Relaxed structures: I41/a CaWO4(001) on P42/nmc ZrO2(100)

2 cells of CaWO4(001) on 3 of ZrO2(100), with [100] along [001]; the film is strained by +3.3% and −0.4% in the plane and −0.7% along its normal. The learned potential PET-MAD placed the film on the substrate, for up to three pairs of terminations. DFT then relaxed up to 6 Å on each side of the interface, with the rest of the substrate held and the rest of the film rigid, and the same atoms of each slab alone.

The interface (14 Ca, 122 O, 14 W and 33 Zr atoms), relaxed in r2SCAN+rVV10:
183
Lattice="0 5.2012 0 -10.7875 0 0 0 0 51.84" pbc="T T F"
O -8.991 0.977 6.66
O -5.395 0.977 6.66
O -1.799 0.977 6.66
O -8.99 3.428 6.715
O -5.395 3.428 6.715
O -1.799 3.428 6.715
Zr -7.192 2.107 6.999
Zr -3.596 2.107 6.999
Zr 0 2.107 6.999
Zr -8.989 4.759 8.265
Zr -5.393 4.759 8.265
Zr -1.797 4.759 8.265
O -10.786 0.749 8.519
O -7.19 0.749 8.519
O -3.594 0.749 8.519
O -7.193 3.389 8.552
O -3.597 3.389 8.552
O -0.001 3.389 8.552
O -8.992 4.185 10.329
O -5.396 4.185 10.329
O -1.8 4.185 10.329
O -8.989 1.598 10.483
O -5.393 1.598 10.483
O -1.797 1.598 10.483
Zr -10.785 2.546 10.486
Zr -7.189 2.546 10.486
Zr -3.593 2.546 10.486
Zr -8.99 0 12.171
Zr -5.394 0 12.171
Zr -1.798 0 12.171
O -7.192 1.041 12.171
O -3.596 1.041 12.171
O 0 1.041 12.171
O -7.192 3.642 12.171
O -3.596 3.642 12.171
O 0 3.642 12.171
O -8.99 1.559 13.969
O -5.394 1.559 13.969
O -1.798 1.559 13.969
Zr -7.192 2.601 13.969
Zr -3.596 2.601 13.969
Zr 0 2.601 13.969
O -8.99 4.16 13.969
O -5.394 4.16 13.969
O -1.798 4.16 13.969
Zr -8.99 0 15.767
Zr -5.394 0 15.767
Zr -1.798 0 15.767
O -7.192 1.041 15.767
O -3.596 1.041 15.767
O 0 1.041 15.767
O -7.192 3.642 15.767
O -3.596 3.642 15.767
O 0 3.642 15.767
O -8.99 1.559 17.564
O -5.394 1.559 17.564
O -1.798 1.559 17.564
Zr -7.192 2.601 17.564
Zr -3.596 2.601 17.564
Zr 0 2.601 17.564
O -8.99 4.16 17.564
O -5.394 4.16 17.564
O -1.798 4.16 17.564
Zr -8.99 0 19.363
Zr -5.394 0 19.363
Zr -1.798 0 19.363
O -7.192 1.041 19.363
O -3.596 1.041 19.363
O 0 1.041 19.363
O -7.192 3.642 19.363
O -3.596 3.642 19.363
O 0 3.642 19.363
O -1.826 1.513 21.126
O -5.426 1.61 21.129
O -8.962 1.657 21.061
Zr -3.619 2.542 21.074
Zr -0.017 2.511 21.075
Zr -7.178 2.647 21.136
O -1.769 4.111 21.128
O -8.857 4.246 21.226
O -5.502 4.24 21.214
O -10.765 0.924 22.838
O -3.663 3.596 22.82
O -10.717 3.554 22.886
O -3.642 0.994 22.956
Zr -1.832 5.038 23.008
O -7.273 0.861 23.159
O -7.093 3.493 23.191
Zr -9.039 4.915 23.188
Zr -5.345 5.02 23.23
Zr -3.526 2.445 24.538
Zr -0.134 2.371 24.503
O -1.764 1.195 24.645
O -1.818 3.73 24.555
Zr -7.427 2.19 24.733
O -9.266 1.092 24.873
O -5.437 1.46 24.912
O -9.093 3.658 24.921
O -4.673 4.144 24.971
O -6.67 3.564 26.53
O -3.066 1.903 26.704
O -0.519 3.012 26.65
O -7.695 1.196 26.787
Ca -4.75 0.024 26.928
Ca -9.629 4.89 26.897
W -1.774 2.459 27.824
W -7.132 2.499 27.872
O -0.621 0.978 28.268
O -2.869 3.928 28.363
O -8.556 3.429 28.531
O -5.658 1.688 28.559
O -0.605 3.685 29.225
O -5.976 4.209 29.162
O -8.221 0.928 29.319
O -2.805 1.274 29.271
W -1.675 5.088 29.881
Ca -4.345 2.632 30.242
Ca -9.799 2.454 30.268
W -7.063 5.141 30.265
O -0.75 0.942 30.997
O -2.564 4.06 31.056
O -7.911 3.915 31.244
O -6.178 1.119 31.265
O -8.932 1.191 32.029
O -3.538 1.191 32.029
O -10.585 3.862 32.025
O -5.191 3.862 32.025
Ca -7.063 2.523 33.026
Ca -1.669 2.523 33.026
W -9.759 5.125 33
W -4.365 5.125 33
O -5.631 0.68 34.007
O -0.237 0.68 34.007
O -8.495 4.359 34.002
O -3.101 4.359 34.002
O -8.494 1.76 34.839
O -3.1 1.76 34.839
O -5.629 3.28 34.835
O -0.235 3.28 34.835
W -9.757 2.524 35.842
W -4.363 2.524 35.842
Ca -7.061 5.124 35.816
Ca -1.668 5.124 35.816
O -10.585 1.261 36.816
O -5.191 1.261 36.816
O -8.93 3.789 36.816
O -3.537 3.789 36.816
O -7.888 1.261 37.613
O -2.494 1.261 37.613
O -6.235 3.792 37.617
O -0.841 3.792 37.617
W -7.062 2.525 38.588
W -1.668 2.525 38.588
Ca -9.759 5.124 38.614
Ca -4.366 5.124 38.614
O -5.798 1.758 39.59
O -0.404 1.758 39.59
O -8.328 3.281 39.595
O -2.934 3.281 39.595
O -8.346 0.703 40.452
O -2.952 0.703 40.452
O -5.779 4.338 40.452
O -0.386 4.338 40.452
W -7.061 5.124 41.417
W -1.667 5.124 41.417
Ca -9.759 2.522 41.453
Ca -4.365 2.522 41.453
O -6.215 1.184 42.37
O -0.822 1.184 42.37
O -7.907 3.867 42.375
O -2.513 3.867 42.375
O -8.847 1.214 43.283
O -3.453 1.214 43.283
O -10.67 3.838 43.279
O -5.276 3.838 43.279
Ca -7.063 2.523 44.132
Ca -1.669 2.523 44.132
W -9.759 5.125 44.186
W -4.366 5.125 44.186
O -5.54 0.812 45.156
O -0.147 0.812 45.156
O -8.586 4.24 45.16
O -3.192 4.24 45.16

The strained slab of I41/a CaWO4(001) alone (14 Ca, 56 O and 14 W atoms), relaxed in r2SCAN+rVV10:
84
Lattice="0 5.2012 0 -10.7875 0 0 0 0 32" pbc="T T F"
O -7.957 1.408 6.69
O -2.563 1.408 6.69
O -6.165 3.66 6.689
O -0.772 3.66 6.689
W -7.06 2.534 7.699
W -1.666 2.534 7.699
Ca -9.756 5.134 7.699
Ca -4.362 5.134 7.699
O -5.753 1.594 8.573
O -0.359 1.594 8.573
O -8.365 3.473 8.575
O -2.971 3.473 8.575
O -8.32 0.826 9.427
O -2.926 0.826 9.427
O -5.798 4.242 9.425
O -0.404 4.242 9.425
Ca -9.756 2.533 10.381
Ca -4.362 2.533 10.381
W -7.058 5.134 10.355
W -1.665 5.134 10.356
O -6.233 1.154 11.364
O -0.839 1.154 11.364
O -7.883 3.914 11.364
O -2.489 3.914 11.364
O -8.929 1.199 12.195
O -3.535 1.199 12.195
O -10.581 3.87 12.191
O -5.188 3.87 12.191
Ca -7.059 2.532 13.191
Ca -1.665 2.532 13.191
W -9.755 5.133 13.166
W -4.361 5.133 13.166
O -5.627 0.688 14.172
O -0.234 0.688 14.172
O -8.491 4.367 14.168
O -3.097 4.367 14.168
O -8.49 1.768 15.005
O -3.096 1.768 15.005
O -5.625 3.288 15.001
O -0.232 3.288 15.001
W -9.754 2.533 16.007
W -4.36 2.533 16.007
Ca -7.058 5.132 15.981
Ca -1.664 5.132 15.981
O -10.581 1.27 16.981
O -5.187 1.27 16.981
O -8.927 3.798 16.982
O -3.533 3.798 16.982
O -7.884 1.269 17.779
O -2.491 1.269 17.779
O -6.232 3.8 17.783
O -0.838 3.8 17.783
W -7.058 2.533 18.754
W -1.664 2.533 18.754
Ca -9.756 5.132 18.779
Ca -4.362 5.132 18.779
O -5.794 1.767 19.755
O -0.401 1.767 19.755
O -8.324 3.289 19.76
O -2.93 3.289 19.76
O -8.343 0.711 20.617
O -2.949 0.711 20.617
O -5.776 4.346 20.617
O -0.382 4.346 20.617
Ca -9.755 2.531 21.618
Ca -4.361 2.531 21.618
W -7.057 5.132 21.583
W -1.663 5.132 21.583
O -6.212 1.192 22.536
O -0.818 1.192 22.536
O -7.903 3.876 22.54
O -2.509 3.876 22.54
O -8.843 1.222 23.448
O -3.449 1.222 23.448
O -10.667 3.846 23.444
O -5.273 3.846 23.444
Ca -7.059 2.531 24.298
Ca -1.665 2.531 24.298
W -9.756 5.133 24.351
W -4.362 5.133 24.351
O -5.537 0.82 25.322
O -0.143 0.82 25.322
O -8.583 4.248 25.325
O -3.189 4.248 25.325
